Relaxed structures: amorphous Si58Y28Li14 oxide

A learned potential made each cell by melting and quenching, and DFT then relaxed it at 0 K.

A cell of the glass, with its volume free (Li5O63Si22Y11), relaxed in r2SCAN+rVV10:
101
Lattice="11.0908 0 0 0 11.0908 0 0 0 11.0908" pbc="T T T"
O 5.575 1.117 0.049
Y 9.233 2.39 0.123
O 3.822 9.11 0.059
O 0.06 1.123 0.167
Si 2.258 9.506 0.453
O 11.073 6.57 0.617
Si 10.077 5.34 0.67
Si 6.659 0.117 0.807
Si 1.448 1.301 1.017
O 2.261 10.953 1.224
O 7.857 1.04 1.434
O 3.596 4.065 1.383
O 1.86 8.322 1.489
O 5.927 5.54 1.591
O 9.665 4.343 1.925
O 6 10.273 1.919
Si 4.53 5.108 2.205
Y 5.699 8.083 2.15
O 1.408 2.06 2.438
O 3.764 6.544 2.368
Si 2.669 7.731 2.756
Li 4.384 10.705 2.878
O 3.675 8.909 3.244
O 4.666 4.243 3.606
Y 7.665 0.764 3.709
O 1.591 7.112 3.752
O 6.861 7.512 3.804
O 8.927 10.1 3.787
O 7.134 3.148 3.911
Y 9.203 4.173 4.044
O 5.598 0.355 4.156
Y 2.438 2.759 4.202
Li 2.409 10.047 4.455
O 9.571 2.071 4.554
Si 5.778 3.602 4.603
O 3.121 0.702 4.721
O 2.12 4.77 4.742
O 10.672 5.53 4.854
Si 1.132 6.003 4.861
Si 9.94 9.801 4.964
O 11.067 11.024 5.04
O 10.932 8.531 5.103
Si 4.633 0.773 5.361
O 4.927 2.467 5.431
Si 6.487 7.645 5.353
Si 10.585 1.37 5.612
O 5 7.152 5.678
O 0.804 2.347 5.798
O 6.019 4.586 5.895
O 6.595 9.183 5.896
O 7.498 0.656 6.053
O 2.275 9.221 6.173
O 7.566 6.726 6.257
O 1.319 6.851 6.311
O 8.524 4.268 6.441
Si 0.846 8.468 6.4
O 9.119 9.708 6.378
Si 7.608 10.223 6.578
Li 10.088 5.759 6.707
O 4.615 0.14 6.812
Si 7.271 5.237 6.815
Li 2.734 10.955 6.91
O 2.902 2.929 6.999
O 10.063 1.199 7.126
Y 3.555 7.593 7.09
Si 1.461 2.397 7.377
Y 8.201 2.167 7.641
Y 4.733 3.653 7.631
O 0.239 8.925 7.799
O 1.557 0.906 7.978
O 3.698 5.521 8.036
O 7.307 10.213 8.193
Li 5.334 10.322 8.231
O 0.621 3.427 8.289
O 6.664 5.076 8.297
O 6.166 2.125 8.645
O 10.457 5.748 8.584
O 4.723 8.558 8.716
O 9.239 3.33 9.1
Si 10.574 4.244 9.123
O 2.004 7.143 9.09
Y 11.088 10.952 9.071
Si 2.961 5.93 9.425
O 8.864 0.759 9.537
O 9.474 9.334 9.645
Si 8.233 10.327 9.553
Y 11.023 7.628 9.766
O 4.567 3.387 10.105
Si 5.928 2.411 10.229
O 2.344 4.653 10.2
Si 4.729 8.077 10.249
O 1.202 9.556 10.341
O 4.184 6.497 10.377
Y 6.72 5.573 10.589
O 7.178 10.22 10.739
O 10.782 4.142 10.773
O 7.09 3.297 10.88
Si 3.175 3.539 11.007
O 8.704 5.811 11.034
O 6.126 7.808 11.024
O 2.449 2.137 11.085

A cell of the glass, with its volume free (Li6O62Si22Y10), relaxed in r2SCAN+rVV10:
100
Lattice="11.1315 0 0 0 11.1315 0 0 0 11.1315" pbc="T T T"
O 5.591 7.306 0.201
O 9.438 8.306 0.152
O 9.742 4.366 0.333
Si 1.266 10.686 0.518
O 1.131 3.991 0.632
O 2.296 9.454 0.761
Si 2.457 4.848 1.073
O 6.682 1.438 1.306
Si 10.915 4.023 1.495
O 2.127 6.348 1.615
Si 5.995 7.879 1.708
Si 9.055 8.315 1.74
Y 8.18 3.011 1.811
O 0.745 0.194 1.916
O 7.584 7.582 1.899
O 5.68 9.466 1.877
Li 3.797 10.014 2.017
O 10.308 2.638 2.098
O 3.279 3.964 2.126
Y 4.542 2.289 2.201
O 8.97 9.846 2.228
O 6.184 4.04 2.593
O 10.113 7.488 2.604
O 3.191 0.61 2.658
Li 4.522 5.244 2.739
O 5.046 7.074 2.721
Y 7.2 10.847 2.746
O 11.059 4.914 2.843
Li 0.744 6.669 2.807
Si 1.681 0.422 3.219
O 8.537 4.374 3.472
O 8.072 1.693 3.814
O 5.574 1.155 3.923
Si 6.966 4.578 3.942
Li 10.637 8.849 3.96
O 1.548 10.097 4.049
O 1.165 1.538 4.252
Y 10.814 3.164 4.344
Y 9.481 6.23 4.411
O 4.15 5.095 4.586
O 6.961 6.053 4.553
O 0.472 7.128 4.726
Si 6.778 1.864 4.82
O 7.232 10.212 4.808
Y 4.991 7.103 4.921
O 3.901 9.067 4.913
O 6.573 3.481 5.087
O 8.968 8.204 5.057
O 1.626 4.011 5.232
Si 2.535 9.826 5.326
Si 2.968 4.802 5.641
Si 7.773 8.983 5.741
O 3.076 0.097 5.952
O 9.796 4.571 6.004
Y 5.327 10.646 5.963
O 2.651 6.395 6.136
Si 1.251 7.263 6.106
O 6.311 8.378 6.158
O 6.435 1.32 6.296
O 1.65 8.876 6.364
O 10.867 2.357 6.529
Y 1.913 2.031 6.56
Li 5.47 3.218 6.619
O 3.581 3.888 6.852
Si 9.919 3.474 7.212
O 8.376 9.547 7.173
O 0.284 6.845 7.339
O 8.464 2.845 7.628
Li 0.474 9.946 7.721
O 1.233 0.415 8.111
O 6.162 10.357 8.262
O 5.975 3.493 8.355
Si 7.587 9.535 8.562
O 10.502 3.942 8.703
O 2.684 2.398 8.767
Si 7.459 3.248 8.827
O 3.703 11.128 8.787
Si 0.146 7.238 8.907
O 10.561 8.729 8.916
O 4.967 6.285 8.982
Si 2.333 0.882 9.175
Y 4.081 4.123 9.155
O 7.086 8.096 9.16
Si 4.956 10.383 9.391
O 8.104 4.579 9.556
O 1.563 7.348 9.591
O 10.23 6.279 9.678
Si 5.669 7.496 9.69
O 4.6 8.826 9.677
O 8.558 10.214 9.679
Si 9.691 4.788 9.848
O 7.406 2.102 10.039
Si 9.888 9.437 10.242
O 5.634 0.038 10.613
O 2.043 0.676 10.751
O 11.015 10.392 10.84
Si 6.123 1.566 10.894
O 3.283 5.19 10.86
O 4.886 2.584 10.991
Y 2.986 7.492 11.088

A cell of the glass, with its volume free (Li5O63Si22Y11), relaxed in r2SCAN+rVV10:
101
Lattice="10.9555 0 0 0 10.9555 0 0 0 10.9555" pbc="T T T"
Y 4.315 8.367 0.113
Si 0.45 4.482 0.339
O 9.539 7.693 0.281
Y 7.531 6.674 0.677
O 2.183 8.306 0.69
O 4.482 1.541 0.91
O 0.291 9.909 1.029
Y 8.987 9.791 1.192
Li 3.411 3.165 1.329
Li 0.419 1.236 1.394
O 5.281 6.657 1.371
O 9.491 0.951 1.605
O 4.866 9.456 1.797
O 0.292 4.615 1.944
Si 1.198 8.815 1.875
O 5.546 3.955 2.005
O 2.152 1.764 2.188
O 7.216 1.949 2.205
O 8.753 5.687 2.227
O 3.273 4.985 2.297
Si 4.797 5.397 2.28
O 7.659 8.286 2.377
Y 3.822 0.286 2.534
O 0.476 7.589 2.645
Si 8.74 1.806 2.711
Si 9.867 4.735 2.88
Si 6.1 2.785 3.007
O 9.393 3.231 3.032
O 2.008 9.659 3.046
O 9.808 9.725 3.429
Y 1.734 5.866 3.486
Y 5.685 8.341 3.477
O 3.353 7.462 3.611
O 5.115 1.726 3.709
O 5.487 5.892 3.732
Y 9.396 7.51 3.7
O 0.25 1.219 3.774
Si 1.75 1.85 3.752
O 6.914 3.675 4.144
O 8.741 1.04 4.206
O 1.93 3.437 4.183
O 10.475 5.501 4.166
Si 10.118 0.109 4.261
Si 2.818 8.827 4.283
O 4.154 9.766 4.393
O 2.709 0.936 4.658
Si 6.606 5.184 4.692
O 7.816 6.218 4.807
O 6.424 9.691 5.487
O 2.005 8.6 5.633
Y 4.771 0.544 5.747
Si 2.238 3.885 5.748
O 2.165 5.498 5.696
O 10.699 10.586 5.698
Li 7.914 2.493 5.802
O 10.127 7.82 5.981
O 3.706 3.366 6.216
O 5.978 4.905 6.152
Li 1.703 10.551 6.205
O 6.035 2.218 6.48
O 0.975 3.161 6.452
O 9.129 3.773 6.58
Si 10.198 9.333 6.654
Si 5.24 3.576 6.788
Y 8.815 6.091 6.857
Si 7.139 9.188 6.853
O 8.682 9.749 6.972
O 7.109 7.601 7.081
O 3.21 0.121 7.237
Si 10.604 3.751 7.225
Y 1.433 6.992 7.259
O 10.902 5.338 7.504
O 0.4 9.341 7.775
O 6.453 9.979 8.143
O 5.173 4.016 8.312
O 10.668 2.742 8.529
O 2.981 6.177 8.686
Si 3.149 0.296 8.815
Li 6.826 6.967 8.845
O 2.227 3.556 8.959
O 8.768 6.676 8.974
O 1.646 0.957 9.315
O 4.325 1.29 9.268
Si 1.064 2.497 9.374
O 0.444 7.315 9.375
O 3.116 9.828 9.622
Si 2.84 4.923 9.664
Si 7.008 9.845 9.686
Si 5.644 4.164 9.843
Y 0.929 9.363 9.911
Si 10.018 6.749 9.979
O 8.557 10.043 10.025
O 6.609 5.398 10.09
O 6.465 8.369 10.243
O 6.247 2.727 10.306
Si 5.349 1.391 10.541
O 4.162 4.449 10.533
O 6.195 0.011 10.565
O 10.166 5.197 10.563
O 0.616 2.875 10.926
O 1.804 5.23 10.891

A cell of the glass, with its volume free (Li5O63Si22Y11), relaxed in r2SCAN+rVV10:
101
Lattice="10.8832 0 0 0 10.8832 0 0 0 10.8832" pbc="T T T"
O 8.076 6.99 0.078
Y 10.407 7.038 0.149
Li 2.285 4.694 0.199
O 4.851 7.353 0.19
Si 2.237 9.377 0.361
O 10.836 4.684 0.562
Si 5.315 4.447 0.739
Si 6.014 10.663 0.851
O 6.776 9.219 1.034
O 2.402 10.88 0.987
O 6.945 1.038 1.204
Si 7.888 8.042 1.322
O 4.484 3.221 1.391
O 2.576 8.366 1.59
O 9.398 8.496 1.631
O 10.821 2.424 1.804
O 4.739 10.574 1.844
O 5.567 5.508 1.897
Si 0.415 3.978 1.963
O 2.067 4.117 2.085
O 0.554 6.728 2.088
Si 3.286 0.226 2.361
O 7.31 3.427 2.428
Y 4.934 7.618 2.384
Si 7.181 1.852 2.611
Si 3.395 3.291 2.605
O 7.463 7.262 2.689
O 0.125 10.834 2.657
O 2.99 1.757 2.766
Si 1.777 7.505 2.779
Si 10.277 1.325 2.89
O 8.676 1.332 3.127
O 10.619 4.362 3.349
O 3.077 6.784 3.384
Y 7.052 5.156 3.646
O 6.134 1.377 3.74
Y 9.753 7.683 3.657
O 3.028 10.375 3.759
O 1.02 8.399 3.883
O 3.927 3.915 3.995
O 5.594 9.072 3.952
O 10.813 1.665 4.48
O 5.47 6.524 4.529
Y 0.938 10.356 4.599
O 9.102 5.749 4.735
Si 10.584 5.044 4.833
O 9.485 9.491 4.801
Li 7.659 1.39 5.011
O 0.901 6.055 5.039
Si 5.813 7.988 5.132
Y 4.987 0.116 5.199
O 6.267 3.895 5.294
Si 4.697 3.545 5.455
Y 3.064 6.332 5.587
O 7.361 8.078 5.69
O 7.136 10.677 5.73
Si 8.212 9.507 5.814
Si 10.3 2.316 5.898
O 10.718 3.868 5.947
O 4.325 2.077 5.98
O 4.553 8.273 6.134
O 8.752 2.231 6.249
O 3.918 4.546 6.521
O 2.227 10.474 6.46
Li 7.633 3.916 6.571
O 0.279 1.467 7.025
O 8.986 9.562 7.254
O 2.072 7.225 7.443
Si 1.461 0.449 7.602
O 4.994 10.791 7.666
Y 3.543 9.014 7.893
Li 8.686 1.493 7.968
O 1.497 4.653 8.212
O 6.979 4.676 8.241
Y 3.291 3.31 8.419
O 0.71 10.139 8.441
O 2.488 1.282 8.48
Si 1.337 6.244 8.511
O 4.494 6.927 8.607
Si 8.164 9.623 8.636
O 7.491 0.243 8.682
O 7.047 8.521 8.733
Si 5.889 0.594 8.796
O 5.906 2.276 8.855
O 10.718 6.572 8.97
O 8.603 2.875 9.276
Si 7.096 3.431 9.272
Y 6.615 6.582 9.329
Y 10.872 3.205 9.751
O 9.306 9.614 9.802
Si 10.774 10.315 9.851
O 2.209 6.479 10.029
O 3.123 9.134 9.974
Si 3.857 6.627 10.053
O 5.437 0.018 10.246
O 10.874 0.991 10.162
O 2.058 3.109 10.235
O 4.238 4.987 10.412
Li 2.039 1.307 10.466
O 6.601 4.082 10.704
O 0.646 9.224 10.861

A cell of the glass, with its volume free (Li6O62Si22Y10), relaxed in r2SCAN+rVV10:
100
Lattice="10.9626 0 0 0 10.9626 0 0 0 10.9626" pbc="T T T"
O 10.183 6.919 0.491
O 10.04 9.692 0.499
Y 3.942 3.774 0.573
Si 4.492 9.153 0.612
O 6.753 6.443 0.739
O 8.851 3.042 0.763
Si 9.315 8.283 0.777
Y 9.775 0.648 1.312
Si 2.553 6.939 1.335
O 3.898 7.784 1.329
O 2.716 1.492 1.422
O 2.688 5.35 1.629
O 5.352 9.881 1.755
O 5.767 4.338 2.106
Si 9.163 3.731 2.233
Si 6.764 5.702 2.168
O 8.78 8.166 2.287
O 8.234 5.025 2.426
O 10.707 3.832 2.547
O 2.338 9.956 2.473
Si 2.067 0.605 2.587
O 0.45 0.846 2.736
O 1.724 7.394 2.725
O 8.019 0.029 2.876
Li 4.734 0.084 3.179
O 6.071 1.912 3.18
O 8.71 2.423 3.186
Y 6.823 8.905 3.203
O 6.264 6.698 3.291
O 3.901 3.351 3.537
Si 5.524 3.437 3.495
Y 1.379 5.04 3.501
Si 2.016 8.809 3.607
Si 7.536 1.328 3.693
O 2.958 0.94 3.947
Y 9.896 7.897 4.306
O 0.663 9.107 4.362
O 1.579 3.078 4.525
O 10.387 5.739 4.507
Y 10.691 1.974 4.606
O 3.308 8.579 4.551
Si 3.057 2.426 4.664
O 5.531 10.032 4.677
O 6.181 4.119 4.762
Li 5.366 6.093 4.901
O 8.009 8.534 4.944
O 7.56 1.336 5.305
O 2.483 5.528 5.341
Si 4.558 8.98 5.536
O 9.53 3.433 5.695
O 0.716 0.717 5.921
Si 9.869 5.024 5.898
O 5.435 7.675 5.944
O 3.794 2.298 6.057
Y 7.352 3.431 6.519
O 8.424 5.469 6.507
O 9.987 7.624 6.566
Li 3.254 0.575 6.777
O 0.219 5.092 6.846
Si 1.757 5.636 6.752
Y 7.573 7.561 6.82
O 4.24 9.884 6.84
Y 6.421 10.855 6.87
Li 4.093 3.744 7.276
O 1.656 7.17 7.276
Si 0.698 0.121 7.392
O 0.627 9.5 7.433
Si 0.256 7.968 7.522
O 5.787 4.617 7.652
O 7.68 9.445 7.755
O 2.453 4.707 7.941
O 6.512 1.953 7.969
O 2.019 0.551 8.217
O 10.274 0.628 8.164
O 0.547 2.945 8.429
Li 4.282 9.496 8.828
O 5.504 10.87 8.962
Si 10.484 1.919 9.131
O 9.083 2.751 9.138
Si 1.462 4.089 9.116
O 6.733 6.604 9.073
O 10.77 7.704 9.084
Li 8.926 9.61 9.113
Si 5.974 5.099 9.164
Si 5.9 1.372 9.396
O 0.512 5.239 9.774
O 7.106 4.193 9.979
O 4.644 2.117 10.11
O 4.7 5.159 10.119
Y 2.628 0.972 10.235
O 2.298 3.335 10.242
Si 8.011 2.936 10.324
Si 0.337 6.757 10.283
O 5.477 8.459 10.422
O 7.176 1.545 10.487
Si 6.738 7.479 10.458
O 0.018 1.387 10.573
O 8.115 8.331 10.59
O 3.431 9.97 10.694
O 1.736 7.249 10.938

A cell of the glass, with its volume free (Li5O63Si22Y11), relaxed in r2SCAN+rVV10:
101
Lattice="11.105 0 0 0 11.105 0 0 0 11.105" pbc="T T T"
O 0.333 10.937 0.372
Si 5.555 3.467 0.93
O 9.243 9.671 1.028
O 10.802 2.315 1.222
Si 10.28 3.799 1.171
O 4.544 4.705 1.159
O 0.39 4.912 1.201
O 4.969 7.271 1.169
O 2.833 0.442 1.361
O 7.038 3.902 1.475
O 5.005 2.161 1.609
O 7.966 6.788 1.74
O 5.083 10.266 1.729
Si 4.226 6.094 1.947
O 2.585 6.217 1.981
Y 6.551 8.598 1.976
Y 0.889 0.955 2.322
Si 1.483 5.08 2.429
Si 3.636 10.527 2.379
O 9.351 4.139 2.539
Si 9.77 9.366 2.567
O 10.679 8.023 2.737
O 2.69 9.298 2.705
Li 3.645 2.473 2.797
O 2.156 3.659 2.809
Si 7.79 3.701 2.925
O 8.352 9.04 3.289
O 10.635 10.554 3.251
O 7.696 2.168 3.444
Y 9.382 6.346 3.388
O 4.704 5.965 3.522
O 3.683 0.448 3.679
O 0.696 5.641 3.737
Y 1.491 8.17 3.996
O 7.321 4.719 4.056
O 5.865 8.317 4.106
O 0.89 1.648 4.435
Si 4.857 7.182 4.697
O 5.979 0.681 4.915
Si 7.451 1.377 4.853
O 4.199 2.699 4.851
Si 4.405 1.086 4.958
O 8.455 0.184 5.078
Y 1.693 3.536 5.051
O 3.345 7.622 5.081
O 9.149 7.076 5.378
Y 7.746 9.147 5.403
Y 10.738 0.164 5.514
Y 5.615 4.381 5.515
O 1.638 9.994 5.542
O 7.364 2.579 6.005
O 5.449 6.38 5.951
O 0.682 7.415 6.03
O 9.895 9.321 6.182
O 3.778 0.446 6.302
O 0.13 3.9 6.446
O 3.171 4.907 6.4
Si 10.242 7.748 6.381
Si 2.555 10.563 6.72
O 9.871 1.602 6.844
Y 2.529 7.027 7.144
O 7.008 8.155 7.106
Si 10.441 2.963 7.447
O 2.462 2.764 7.532
Si 7.715 2.851 7.595
O 3.285 9.344 7.566
O 1.535 0.349 7.679
O 6.391 3.847 7.849
Si 2.773 4.329 7.887
O 10.037 7.333 7.93
O 9.037 3.707 7.968
O 1.681 5.318 8.49
O 7.685 10.185 8.49
O 7.472 1.632 8.579
Si 1.733 1.726 8.586
Si 7.014 8.697 8.572
O 0.246 2.456 8.798
O 4.076 4.398 8.845
Si 3.905 8.955 9.096
Si 5.609 4.282 9.246
O 3.341 7.458 9.194
O 5.54 8.73 9.245
Si 9.695 7.799 9.422
Si 7.694 0.334 9.518
O 8.021 7.863 9.618
O 10.33 9.25 9.732
O 2.587 1.523 9.896
O 6.224 5.599 9.885
Li 0.524 5.558 10.025
O 3.517 10.086 10.117
O 9.187 0.451 10.215
Li 4.816 6.863 10.328
Li 10.192 2.13 10.397
O 5.673 3.112 10.416
O 10.109 6.642 10.426
O 6.57 0.181 10.607
Li 1.987 10.9 10.77
Si 10.096 10.356 10.903
Y 4.549 0.751 10.995
O 9.404 3.992 10.96
Y 8.132 5.791 10.991
